Relaxed surfaces of PdSnIn (Cmce)

Miller indices refer to the conventional cell with roughly a = 12.2 Å, b = 6.5 Å, c = 6.5 Å. A slab's termination, or an adsorbate's site, needn't be the most stable one. Unless it was free, the lattice is the bulk crystal's, which may come from another functional.

A (111) slab (24 In, 24 Pd and 24 Sn atoms), relaxed in r2SCAN:
72
Lattice="6.9543 0 0 1.0125 17.1711 0 0 0 27.138" pbc="T T F"
Sn 5.915 0.346 7.231
Sn 4.883 3.378 7.295
In 1.885 0.682 8.255
In 0.394 4.933 8.34
Sn 3.399 6.017 8.478
In 5.945 9.222 8.476
In 4.437 13.584 8.539
Sn 7.447 14.569 8.45
Pd 2.606 3.345 8.891
Pd 5.098 16.204 8.869
Pd 1.129 7.518 8.954
Pd 6.559 11.919 8.97
Pd 3.723 8.418 9.848
Sn 1.563 10.141 9.802
Sn 4.484 1.555 9.874
Pd 2.176 12.841 9.855
Pd 7.664 17.026 9.92
Pd 5.147 4.247 9.963
In 0.424 2.534 10.396
In 4.37 11.101 10.401
In 2.892 15.481 10.442
In 5.886 6.834 10.481
Sn 2.884 4.327 11.443
Sn 5.922 15.567 11.425
Sn 1.975 7.046 11.475
Sn 6.92 12.873 11.478
In 0.509 0.192 12.549
In 4.507 8.788 12.533
In 3.015 13.054 12.513
In 6 4.484 12.565
Sn 0.586 9.842 12.62
Sn 3.522 1.225 12.693
Pd 1.232 2.84 13.104
Pd 6.704 7.159 13.143
Pd 5.209 11.429 13.08
Pd 3.714 15.687 13.117
Pd 3.764 3.713 14.034
Pd 2.294 8.038 14.021
Pd 6.258 16.566 13.995
Pd 0.8 12.296 14.058
Sn 1.474 5.329 14.445
Sn 5.422 13.883 14.518
In 5.95 2.07 14.573
In 4.487 6.362 14.589
In 2.993 10.671 14.625
In 1.501 14.937 14.605
Sn 2.112 2.227 15.695
Sn 7.041 8.158 15.713
Sn 6.043 10.852 15.66
Sn 4.034 16.679 15.663
In 4.572 4.02 16.742
In 3.117 8.244 16.696
In 1.639 12.624 16.737
In 7.076 16.891 16.657
Pd 6.804 2.307 17.175
Pd 5.299 6.699 17.218
Sn 0.512 4.999 17.264
Pd 3.832 10.884 17.283
Sn 4.445 13.584 17.336
Pd 2.285 15.307 17.29
Pd 2.39 3.209 18.247
Pd 6.404 11.806 18.168
Pd 4.88 16.207 18.184
Pd 0.911 7.521 18.269
In 1.572 10.141 18.599
Sn 1.597 0.537 18.66
Sn 5.516 9.156 18.688
In 7.018 14.503 18.662
In 4.602 1.621 18.798
In 3.111 5.872 18.883
Sn 7.067 3.176 19.843
Sn 6.035 6.208 19.907

A (111) slab (12 In, 12 Pd and 12 Sn atoms), relaxed in r2SCAN with the first 12 atoms held:
36
Lattice="6.9543 0 0 -2.9709 8.5855 0 0 0 26.0752" pbc="T T F"
Sn 2.974 4.306 11.433
Sn 2.022 7.048 11.443
In 0.501 0.191 12.511
In -0.974 4.47 12.495
Sn 3.507 1.227 12.8
Pd 1.229 2.838 13.074
Pd -0.257 7.131 13.074
Pd 3.767 3.716 14.064
Pd 2.282 8.009 14.064
Sn 1.489 5.327 14.338
In 5.97 2.084 14.643
In 4.495 6.362 14.627
Sn 5.938 0.302 7.185
Sn 4.851 3.435 7.219
Sn 3.429 6.008 8.223
In 1.919 0.667 8.253
In 0.454 4.96 8.356
Pd 2.629 3.326 8.892
Pd 1.128 7.592 8.872
Sn 4.474 1.541 9.92
Pd 5.188 4.245 9.867
Pd 3.709 8.455 9.859
In 0.444 2.536 10.385
In -1.081 6.864 10.407
Sn 2.076 2.261 15.672
Sn 0.037 8.099 15.671
In 4.608 4.026 16.748
In 3.085 8.262 16.696
Sn 0.49 4.992 17.211
Pd -0.146 2.297 17.267
Pd -1.7 6.692 17.295
Pd 2.414 3.212 18.178
Pd 0.872 7.555 18.191
Sn 1.563 0.553 18.549
In 4.563 1.575 18.619
In 3.041 5.875 18.685

A (311) slab (16 In, 16 Pd and 16 Sn atoms), relaxed in r2SCAN:
48
Lattice="9.085 0 0 -2.2626 9.1902 0 0 0 25.4324" pbc="T T F"
Sn 0 2.054 6.94
In 2.285 6.073 7.602
In 6.788 6.051 7.65
Pd 2.218 3.314 7.846
Pd 6.857 3.308 7.86
Sn 2.858 0.693 8.022
Sn 6.183 0.719 8.027
Pd -0.015 7.252 8.628
Pd 4.54 7.294 8.609
In 4.528 4.35 8.851
In 0.002 4.466 8.943
Sn 6.806 8.93 8.887
Sn 2.273 7.791 10.183
In 2.253 2.786 10.512
In 6.808 2.796 10.52
Pd 2.22 0.042 10.707
Pd 6.83 0.051 10.73
Sn 5.334 6.559 11.12
Sn -0.85 6.608 11.18
Pd -0.013 3.946 11.685
Pd 4.53 3.939 11.683
In -0.017 1.121 11.951
In 4.525 1.162 11.961
Sn 2.259 5.542 12.105
Sn 6.814 4.276 13.327
In 0.006 8.696 13.481
In 4.549 8.656 13.472
Pd 0.001 5.872 13.747
Pd 4.544 5.879 13.75
Sn 0.839 3.21 14.252
Sn 3.74 3.259 14.312
Pd 0.031 0.585 14.726
Pd 4.506 0.577 14.702
In 2.265 7.022 14.912
In 6.82 7.031 14.921
Sn 6.8 2.027 15.249
Sn 2.267 0.888 16.546
In -0.014 5.351 16.489
In 4.546 5.468 16.582
Pd 4.534 2.524 16.824
Pd 0.003 2.566 16.804
Sn 2.89 9.098 17.406
Sn 6.216 9.125 17.41
Pd 2.217 6.509 17.572
Pd 6.855 6.504 17.586
In 6.789 3.745 17.83
In 2.286 3.767 17.782
Sn -0.012 7.764 18.493

A (201) slab (12 In, 12 Pd and 12 Sn atoms), relaxed in r2SCAN:
36
Lattice="6.4282 0 0 -3.2141 8.9022 0 0 0 26.2669" pbc="T T F"
Sn 1.332 7.965 7.208
In 1.618 3.74 7.547
In 4.835 3.805 7.615
Pd 3.194 6.038 7.599
Pd 3.298 1.511 7.742
Sn -1.903 8.485 7.741
Sn 5.555 1.103 9.282
Pd 0.069 8.307 9.745
In -1.559 6.042 9.79
In 1.609 6.008 9.822
Pd 0.026 3.7 9.925
Sn 2.19 1.919 10.169
Sn 4.248 3.417 11.609
Pd 0.004 1.671 11.919
In -1.591 8.296 12.022
In 1.624 8.303 12.039
Pd 3.229 5.995 12.104
Sn 1.046 4.254 12.438
Sn -1.046 5.721 13.828
In 1.591 1.679 14.245
In 4.804 1.672 14.228
Pd 3.199 3.981 14.162
Pd -0.004 8.304 14.348
Sn 2.18 6.558 14.658
Sn -2.19 8.056 16.098
Pd -0.026 6.275 16.342
In 4.82 3.967 16.445
Pd -0.069 1.669 16.521
In 1.559 3.933 16.477
Sn 0.873 8.872 16.985
Sn 1.903 1.491 18.526
Pd 3.13 8.464 18.525
Pd 3.234 3.937 18.668
In -1.618 6.236 18.72
In 1.593 6.17 18.652
Sn 5.097 2.01 19.059

A (110) slab (8 In, 8 Pd and 8 Sn atoms), relaxed in r2SCAN:
24
Lattice="6.42 0 0 0 6.9543 0 0 0 24.7186" pbc="T T F"
Sn 1.34 5.719 7.077
Pd 3.212 3.884 7.714
In 1.535 1.758 7.989
In 4.864 1.77 8.139
Sn 5.454 4.993 8.802
Pd 3.24 6.614 8.851
Sn 2.048 4.418 10.023
Pd 6.381 2.676 10.322
In 1.562 0.509 10.92
In 4.782 0.464 11.003
Pd 6.349 5.231 11.583
Sn 4.184 3.529 11.775
Sn 0.974 2.953 12.944
Pd 3.139 1.251 13.136
In 1.572 6.017 13.716
In 4.772 5.972 13.799
Pd 3.171 3.805 14.396
Sn 5.258 2.064 14.696
Sn 2.244 1.489 15.917
Pd 0.03 6.821 15.867
In 1.654 4.712 16.58
In 4.745 4.723 16.73
Pd 0.002 2.597 17.005
Sn 4.55 0.763 17.642

A (221) slab (16 In, 16 Pd and 16 Sn atoms), relaxed in r2SCAN:
48
Lattice="6.9543 0 0 -2.9709 14.0485 0 0 0 23.5512" pbc="T T F"
Sn 3.001 7.791 7.32
In -1.403 10.726 7.324
Pd 3.494 12.48 7.445
Pd 2.594 2.144 7.494
In 0.455 3.782 7.608
Sn 4.38 0.111 7.726
Sn 3.482 4.744 7.714
Sn 1.876 10.533 8.174
In 0.449 0.774 8.411
In -1.049 7.801 8.414
Pd 5.163 2.653 8.565
Pd 1.129 6.165 8.672
Pd 3.694 6.63 9.835
Pd -0.312 10.267 9.884
In 5.873 4.994 9.968
In -2.538 12.004 9.964
Sn 2.954 2.15 10.138
Sn 0.553 12.91 10.233
Sn 1.481 8.177 10.459
Sn 2.009 4.766 10.899
In 4.487 8.997 11.027
Pd 2.222 10.798 11.024
In 6.035 1.975 11.094
Pd 1.239 0.29 11.166
Pd 3.757 0.782 12.386
Pd -0.197 4.322 12.527
In 4.493 6.123 12.525
In 2.944 13.145 12.457
Sn 0.016 10.354 12.652
Sn 0.544 6.943 13.092
Sn 1.472 2.21 13.319
Sn -0.929 12.97 13.413
In 4.563 3.116 13.587
In 3.106 10.126 13.583
Pd 2.337 4.853 13.667
Pd -1.669 8.49 13.716
Pd 0.896 8.955 14.879
Pd 3.816 12.467 14.986
In 4.547 0.298 15.14
In 3.074 7.319 15.138
Sn 0.149 4.587 15.378
Sn 0.615 0.96 15.825
Sn -1.457 10.376 15.837
In 1.57 11.338 15.943
Pd 5.486 2.64 16.106
Pd -0.569 12.976 16.057
In 3.428 4.394 16.227
Sn -0.976 7.329 16.231

A (311) slab with C added as an adsorbate (1 C, 12 In, 12 Pd and 12 Sn atoms), relaxed in RPBE with the first 19 atoms held:
37
Lattice="9.2656 0 0 -2.349 9.4128 0 0 0 22.6099" pbc="T T F"
Sn -0.009 2.187 5.703
In 2.328 6.356 6.224
In 6.929 6.31 6.418
Pd 2.245 3.49 6.597
Pd 7.012 3.501 6.625
Sn 2.983 0.84 6.829
Sn 6.295 0.855 6.847
Pd -0.001 7.553 7.429
Pd 4.619 7.584 7.407
In 4.599 4.553 7.629
In 0.034 4.709 7.749
Sn 6.931 9.249 7.708
Sn 2.325 8.015 9.045
In 2.324 2.961 9.346
In 6.983 3.014 9.349
Pd 2.338 0.147 9.532
Pd 6.997 0.156 9.549
Sn 5.458 6.821 9.999
Sn -0.804 6.89 10.111
Pd 4.682 4.105 10.649
Pd 0.054 4.17 10.563
In 0.013 1.302 10.682
In 4.653 1.318 10.767
Sn 2.366 5.712 11.028
In 4.499 8.936 12.306
Sn 7.055 4.409 12.365
In -0.129 9.228 12.481
Pd -0.003 6.211 12.659
Pd 4.63 6.054 12.757
Sn 3.96 3.382 13.331
Sn 0.826 3.618 13.342
Pd 9 0.922 13.371
Pd 4.6 0.705 13.508
In 6.911 7.444 13.63
C 8.029 2.859 13.707
In 2.286 7.271 13.88
Sn 6.699 1.67 14.93

A (311) slab with C added as an adsorbate (1 C, 12 In, 12 Pd and 12 Sn atoms), relaxed in RPBE with the first 19 atoms held:
37
Lattice="9.2656 0 0 -2.349 9.4128 0 0 0 22.6099" pbc="T T F"
Sn -0.009 2.187 5.703
In 2.328 6.356 6.224
In 6.929 6.31 6.418
Pd 2.245 3.49 6.597
Pd 7.012 3.501 6.625
Sn 2.983 0.84 6.829
Sn 6.295 0.855 6.847
Pd -0.001 7.553 7.429
Pd 4.619 7.584 7.407
In 4.599 4.553 7.629
In 0.034 4.709 7.749
Sn 6.931 9.249 7.708
Sn 2.325 8.015 9.045
In 2.324 2.961 9.346
In 6.983 3.014 9.349
Pd 2.338 0.147 9.532
Pd 6.997 0.156 9.549
Sn 5.458 6.821 9.999
Sn -0.804 6.89 10.111
Pd 0.019 4.127 10.598
Pd 4.648 4.133 10.598
In 0.041 1.284 10.809
In 4.656 1.341 10.818
Sn 2.326 5.672 11.079
Sn 6.968 4.604 12.11
In 4.609 8.881 12.269
In 0.032 9.039 12.417
Pd 4.614 6.039 12.764
Pd 0.042 6.082 12.76
Pd 0.003 0.649 13.505
Pd 4.721 0.573 13.523
Sn 4.683 3.343 13.772
Sn -0.012 3.41 13.812
In 6.947 7.3 13.828
C 6.968 3.205 13.873
In 2.341 7.195 13.942
Sn 6.987 1.27 14.958

A (311) slab (12 In, 12 Pd and 12 Sn atoms), relaxed in RPBE with the first 19 atoms held:
36
Lattice="9.2656 0 0 -2.349 9.4128 0 0 0 22.6099" pbc="T T F"
Sn -0.009 2.187 5.703
In 2.328 6.356 6.224
In 6.929 6.31 6.418
Pd 2.245 3.49 6.597
Pd 7.012 3.501 6.625
Sn 2.983 0.84 6.829
Sn 6.295 0.855 6.847
Pd -0.001 7.553 7.429
Pd 4.619 7.584 7.407
In 4.599 4.553 7.629
In 0.034 4.709 7.749
Sn 6.931 9.249 7.708
Sn 2.325 8.015 9.045
In 2.324 2.961 9.346
In 6.983 3.014 9.349
Pd 2.338 0.147 9.532
Pd 6.997 0.156 9.549
Sn 5.458 6.821 9.999
Sn -0.804 6.89 10.111
Pd 0.011 4.146 10.558
Pd 4.671 4.16 10.568
In 0.018 1.276 10.743
In 4.679 1.339 10.749
Sn 2.338 5.702 11.043
In 4.624 9.003 12.344
Sn 6.985 4.473 12.391
In 0.057 9.153 12.452
Pd 0.054 6.123 12.703
Pd 4.644 6.15 12.688
Sn 0.727 3.43 13.242
Sn 4.029 3.442 13.27
Pd -0.008 0.802 13.472
Pd 4.757 0.796 13.501
In 6.992 7.399 13.656
In 2.336 7.352 13.855
Sn 7.003 2.122 14.398

A (311) slab with CH3 added as an adsorbate (1 C, 3 H, 12 In, 12 Pd and 12 Sn atoms), relaxed in RPBE with the first 19 atoms held:
40
Lattice="9.2656 0 0 -2.349 9.4128 0 0 0 22.6099" pbc="T T F"
Sn -0.009 2.187 5.703
In 2.328 6.356 6.224
In 6.929 6.31 6.418
Pd 2.245 3.49 6.597
Pd 7.012 3.501 6.625
Sn 2.983 0.84 6.829
Sn 6.295 0.855 6.847
Pd -0.001 7.553 7.429
Pd 4.619 7.584 7.407
In 4.599 4.553 7.629
In 0.034 4.709 7.749
Sn 6.931 9.249 7.708
Sn 2.325 8.015 9.045
In 2.324 2.961 9.346
In 6.983 3.014 9.349
Pd 2.338 0.147 9.532
Pd 6.997 0.156 9.549
Sn 5.458 6.821 9.999
Sn -0.804 6.89 10.111
Pd 0.001 4.136 10.579
Pd 4.671 4.146 10.593
In 0.029 1.274 10.722
In 4.678 1.338 10.715
Sn 2.335 5.689 11.037
Sn 6.984 4.544 12.364
In 4.624 8.987 12.353
In 0.05 9.212 12.467
Pd 0.058 6.131 12.701
Pd 4.64 6.139 12.696
Sn 0.804 3.458 13.248
Sn 3.94 3.445 13.266
Pd -0.037 0.858 13.444
Pd 4.785 0.836 13.456
In 7.005 7.444 13.661
In 2.323 7.367 13.837
Sn 7.004 2.236 14.307
C 6.961 2.711 16.484
H 6.168 3.441 16.686
H 7.935 3.116 16.785
H 6.758 1.782 17.031

A (311) slab with CH3 added as an adsorbate (1 C, 3 H, 12 In, 12 Pd and 12 Sn atoms), relaxed in RPBE with the first 19 atoms held:
40
Lattice="9.2656 0 0 -2.349 9.4128 0 0 0 22.6099" pbc="T T F"
Sn -0.009 2.187 5.703
In 2.328 6.356 6.224
In 6.929 6.31 6.418
Pd 2.245 3.49 6.597
Pd 7.012 3.501 6.625
Sn 2.983 0.84 6.829
Sn 6.295 0.855 6.847
Pd -0.001 7.553 7.429
Pd 4.619 7.584 7.407
In 4.599 4.553 7.629
In 0.034 4.709 7.749
Sn 6.931 9.249 7.708
Sn 2.325 8.015 9.045
In 2.324 2.961 9.346
In 6.983 3.014 9.349
Pd 2.338 0.147 9.532
Pd 6.997 0.156 9.549
Sn 5.458 6.821 9.999
Sn -0.804 6.89 10.111
Pd 0.015 4.145 10.547
Pd 4.659 4.169 10.548
In 4.684 1.358 10.702
In 0.017 1.271 10.755
Sn 2.342 5.754 11.102
Sn 6.998 4.502 12.364
In 4.588 8.994 12.364
In 0.123 9.139 12.471
Pd 0.07 6.156 12.671
Pd 4.66 6.172 12.66
Sn 0.743 3.453 13.233
Sn 3.963 3.52 13.257
Pd 4.784 0.921 13.436
Pd 0.017 0.806 13.465
In 7.003 7.418 13.633
In 2.352 7.365 13.942
Sn 7.06 2.168 14.347
C 2.335 7.273 16.161
H 2.296 6.219 16.463
H 3.247 7.743 16.548
H 1.45 7.803 16.534

A (111) slab with C added as an adsorbate (1 C, 16 In, 16 Pd and 16 Sn atoms), relaxed in RPBE with the first 26 atoms held:
49
Lattice="7.1409 0 0 1.1579 17.5387 0 0 0 23.0476" pbc="T T F"
Sn 6.112 0.545 5.946
Sn 5.088 3.528 5.993
In 2.044 0.763 6.823
In 0.482 5.036 7.083
In 6.236 9.35 7.229
In 4.719 13.886 7.232
Sn 7.771 14.889 7.215
Sn 3.595 6.156 7.277
Pd 5.436 16.593 7.556
Pd 2.785 3.462 7.715
Pd 6.871 12.108 7.714
Pd 1.291 7.66 7.814
Pd 2.37 13.091 8.523
Pd 8.051 17.406 8.615
Sn 4.629 1.591 8.744
Pd 3.945 8.588 8.686
Pd 5.373 4.333 8.751
Sn 1.659 10.307 8.842
In 4.607 11.321 9.141
In 3.153 15.879 9.132
In 0.553 2.553 9.151
In 6.16 6.94 9.346
Sn 7.268 13.132 10.195
Sn 6.321 15.937 10.186
Sn 3.136 4.387 10.361
Sn 2.189 7.192 10.353
In 3.227 13.444 11.202
In 0.698 0.169 11.375
In 6.361 4.433 11.398
In 4.835 9 11.407
Sn 3.79 1.232 11.695
Sn 7.737 10.011 11.686
Pd 1.453 2.848 11.941
Pd 5.427 11.75 11.852
Pd 4.179 16.038 11.916
Pd 7.087 7.213 12.019
Pd 2.574 8.254 12.826
Pd 0.903 12.661 12.76
Pd 6.818 16.807 12.835
Pd 4.077 3.706 12.958
Sn 1.705 5.439 13.337
In 4.721 6.439 13.287
In 3.126 11.011 13.29
Sn 5.545 13.98 13.507
In 1.746 15.158 13.646
In 6.33 2.02 13.702
C 3.923 15.38 14.065
Sn 4.8 17.278 14.65
Sn 2.157 2.529 14.709

A (111) slab with C added as an adsorbate (1 C, 16 In, 16 Pd and 16 Sn atoms), relaxed in RPBE with the first 26 atoms held:
49
Lattice="7.1409 0 0 1.1579 17.5387 0 0 0 23.0476" pbc="T T F"
Sn 6.112 0.545 5.946
Sn 5.088 3.528 5.993
In 2.044 0.763 6.823
In 0.482 5.036 7.083
In 6.236 9.35 7.229
In 4.719 13.886 7.232
Sn 7.771 14.889 7.215
Sn 3.595 6.156 7.277
Pd 5.436 16.593 7.556
Pd 2.785 3.462 7.715
Pd 6.871 12.108 7.714
Pd 1.291 7.66 7.814
Pd 2.37 13.091 8.523
Pd 8.051 17.406 8.615
Sn 4.629 1.591 8.744
Pd 3.945 8.588 8.686
Pd 5.373 4.333 8.751
Sn 1.659 10.307 8.842
In 4.607 11.321 9.141
In 3.153 15.879 9.132
In 0.553 2.553 9.151
In 6.16 6.94 9.346
Sn 7.268 13.132 10.195
Sn 6.321 15.937 10.186
Sn 3.136 4.387 10.361
Sn 2.189 7.192 10.353
In 3.315 13.403 11.19
In 0.611 0.251 11.37
In 6.405 4.438 11.43
In 4.85 9.053 11.384
Sn 0.666 10.043 11.68
Sn 3.684 1.187 11.757
Pd 4.083 16.012 11.81
Pd 5.524 11.766 11.87
Pd 7.048 7.261 12.008
Pd 1.468 2.884 12.09
Pd 1.044 12.684 12.727
Pd 2.599 8.291 12.837
Pd 6.68 16.878 12.808
Pd 4.072 3.729 12.985
In 4.684 6.447 13.255
In 3.239 11.027 13.341
Sn 5.886 14.169 13.287
In 1.846 15.308 13.459
In 6.186 1.976 13.728
C 2.178 3.957 13.785
Sn 1.478 6.009 13.851
Sn 4.447 16.729 14.599
Sn 1.851 2.141 14.943

A (111) slab with C added as an adsorbate (1 C, 16 In, 16 Pd and 16 Sn atoms), relaxed in RPBE with the first 26 atoms held:
49
Lattice="7.1409 0 0 1.1579 17.5387 0 0 0 23.0476" pbc="T T F"
Sn 6.112 0.545 5.946
Sn 5.088 3.528 5.993
In 2.044 0.763 6.823
In 0.482 5.036 7.083
In 6.236 9.35 7.229
In 4.719 13.886 7.232
Sn 7.771 14.889 7.215
Sn 3.595 6.156 7.277
Pd 5.436 16.593 7.556
Pd 2.785 3.462 7.715
Pd 6.871 12.108 7.714
Pd 1.291 7.66 7.814
Pd 2.37 13.091 8.523
Pd 8.051 17.406 8.615
Sn 4.629 1.591 8.744
Pd 3.945 8.588 8.686
Pd 5.373 4.333 8.751
Sn 1.659 10.307 8.842
In 4.607 11.321 9.141
In 3.153 15.879 9.132
In 0.553 2.553 9.151
In 6.16 6.94 9.346
Sn 7.268 13.132 10.195
Sn 6.321 15.937 10.186
Sn 3.136 4.387 10.361
Sn 2.189 7.192 10.353
In 3.323 13.386 11.187
In 0.589 0.253 11.374
In 6.38 4.508 11.4
In 4.854 9.038 11.386
Sn 3.563 1.259 11.717
Sn 0.67 10.027 11.69
Pd 5.529 11.755 11.858
Pd 4.073 15.986 11.861
Pd 7.092 7.308 12.001
Pd 1.375 2.908 12.325
Pd 1.064 12.617 12.721
Pd 2.605 8.261 12.847
Pd 6.624 16.899 12.806
Pd 4.045 3.948 12.896
Sn 1.707 5.574 13.285
In 3.257 10.985 13.327
Sn 5.916 14.092 13.327
In 1.758 15.275 13.307
In 4.8 6.573 13.398
In 6.249 2.148 13.752
C 4.323 0.781 13.921
Sn 2.816 2.295 14.792
Sn 4.487 16.404 14.762

A (111) slab (16 In, 16 Pd and 16 Sn atoms), relaxed in RPBE with the first 26 atoms held:
48
Lattice="7.1409 0 0 1.1579 17.5387 0 0 0 23.0476" pbc="T T F"
Sn 6.112 0.545 5.946
Sn 5.088 3.528 5.993
In 2.044 0.763 6.823
In 0.482 5.036 7.083
In 6.236 9.35 7.229
In 4.719 13.886 7.232
Sn 7.771 14.889 7.215
Sn 3.595 6.156 7.277
Pd 5.436 16.593 7.556
Pd 2.785 3.462 7.715
Pd 6.871 12.108 7.714
Pd 1.291 7.66 7.814
Pd 2.37 13.091 8.523
Pd 8.051 17.406 8.615
Sn 4.629 1.591 8.744
Pd 3.945 8.588 8.686
Pd 5.373 4.333 8.751
Sn 1.659 10.307 8.842
In 4.607 11.321 9.141
In 3.153 15.879 9.132
In 0.553 2.553 9.151
In 6.16 6.94 9.346
Sn 7.268 13.132 10.195
Sn 6.321 15.937 10.186
Sn 3.136 4.387 10.361
Sn 2.189 7.192 10.353
In 3.313 13.388 11.197
In 0.613 0.227 11.388
In 6.318 4.451 11.411
In 4.857 8.995 11.416
Sn 0.663 10.003 11.716
Sn 3.664 1.198 11.841
Pd 4.093 15.997 11.812
Pd 1.411 2.921 11.921
Pd 5.521 11.729 11.864
Pd 7.092 7.218 12.034
Pd 1.041 12.657 12.728
Pd 2.591 8.205 12.835
Pd 6.68 16.864 12.842
Pd 4.03 3.736 12.974
In 4.733 6.433 13.314
In 3.231 10.964 13.316
Sn 5.881 14.165 13.261
Sn 1.68 5.415 13.382
In 1.844 15.291 13.463
In 6.278 2.031 13.711
Sn 2.179 2.289 14.625
Sn 4.373 16.829 14.565

A (111) slab with CH3 added as an adsorbate (1 C, 3 H, 16 In, 16 Pd and 16 Sn atoms), relaxed in RPBE with the first 26 atoms held:
52
Lattice="7.1409 0 0 1.1579 17.5387 0 0 0 23.0476" pbc="T T F"
Sn 6.112 0.545 5.946
Sn 5.088 3.528 5.993
In 2.044 0.763 6.823
In 0.482 5.036 7.083
In 6.236 9.35 7.229
In 4.719 13.886 7.232
Sn 7.771 14.889 7.215
Sn 3.595 6.156 7.277
Pd 5.436 16.593 7.556
Pd 2.785 3.462 7.715
Pd 6.871 12.108 7.714
Pd 1.291 7.66 7.814
Pd 2.37 13.091 8.523
Pd 8.051 17.406 8.615
Sn 4.629 1.591 8.744
Pd 3.945 8.588 8.686
Pd 5.373 4.333 8.751
Sn 1.659 10.307 8.842
In 4.607 11.321 9.141
In 3.153 15.879 9.132
In 0.553 2.553 9.151
In 6.16 6.94 9.346
Sn 7.268 13.132 10.195
Sn 6.321 15.937 10.186
Sn 3.136 4.387 10.361
Sn 2.189 7.192 10.353
In 3.319 13.39 11.206
In 0.608 0.226 11.347
In 6.301 4.41 11.409
In 4.856 8.977 11.403
Sn 3.604 1.182 11.548
Sn 7.778 9.969 11.71
Pd 5.505 11.729 11.867
Pd 1.412 2.909 11.993
Pd 7.072 7.193 12.032
Pd 4.076 15.991 11.953
Pd 0.996 12.595 12.738
Pd 2.607 8.176 12.845
Pd 6.659 16.893 12.797
Pd 4.034 3.537 13.01
In 1.721 15.239 13.233
In 4.726 6.328 13.29
In 3.216 10.932 13.266
Sn 1.702 5.494 13.38
Sn 5.766 14.141 13.385
In 6.444 2.068 13.685
Sn 3.898 0.742 14.592
Sn 1.911 2.956 14.982
C 5.254 13.903 15.544
H 4.202 13.603 15.637
H 5.898 13.126 15.975
H 5.414 14.855 16.066

A (111) slab (16 In, 16 Pd and 16 Sn atoms), relaxed in RPBE with the first 26 atoms held:
48
Lattice="7.1409 0 0 1.1579 17.5387 0 0 0 23.0476" pbc="T T F"
Sn 6.112 0.545 5.946
Sn 5.088 3.528 5.993
In 2.044 0.763 6.823
In 0.482 5.036 7.083
In 6.236 9.35 7.229
In 4.719 13.886 7.232
Sn 7.771 14.889 7.215
Sn 3.595 6.156 7.277
Pd 5.436 16.593 7.556
Pd 2.785 3.462 7.715
Pd 6.871 12.108 7.714
Pd 1.291 7.66 7.814
Pd 2.37 13.091 8.523
Pd 8.051 17.406 8.615
Sn 4.629 1.591 8.744
Pd 3.945 8.588 8.686
Pd 5.373 4.333 8.751
Sn 1.659 10.307 8.842
In 4.607 11.321 9.141
In 3.153 15.879 9.132
In 0.553 2.553 9.151
In 6.16 6.94 9.346
Sn 7.268 13.132 10.195
Sn 6.321 15.937 10.186
Sn 3.136 4.387 10.361
Sn 2.189 7.192 10.353
In 3.307 13.369 11.186
In 0.609 0.243 11.345
In 6.295 4.404 11.412
In 4.857 8.949 11.407
Sn 3.613 1.2 11.551
Sn 7.795 9.95 11.694
Pd 5.519 11.687 11.841
Pd 4.078 16.017 11.909
Pd 1.412 2.918 11.999
Pd 7.074 7.178 12.032
Pd 1.024 12.587 12.727
Pd 6.674 16.908 12.796
Pd 2.607 8.159 12.851
Pd 4.031 3.535 13.037
Sn 5.842 14.168 13.113
In 4.731 6.318 13.302
In 3.23 10.908 13.288
In 1.776 15.253 13.251
Sn 1.707 5.492 13.391
In 6.445 2.082 13.691
Sn 3.895 0.764 14.592
Sn 1.899 2.963 15
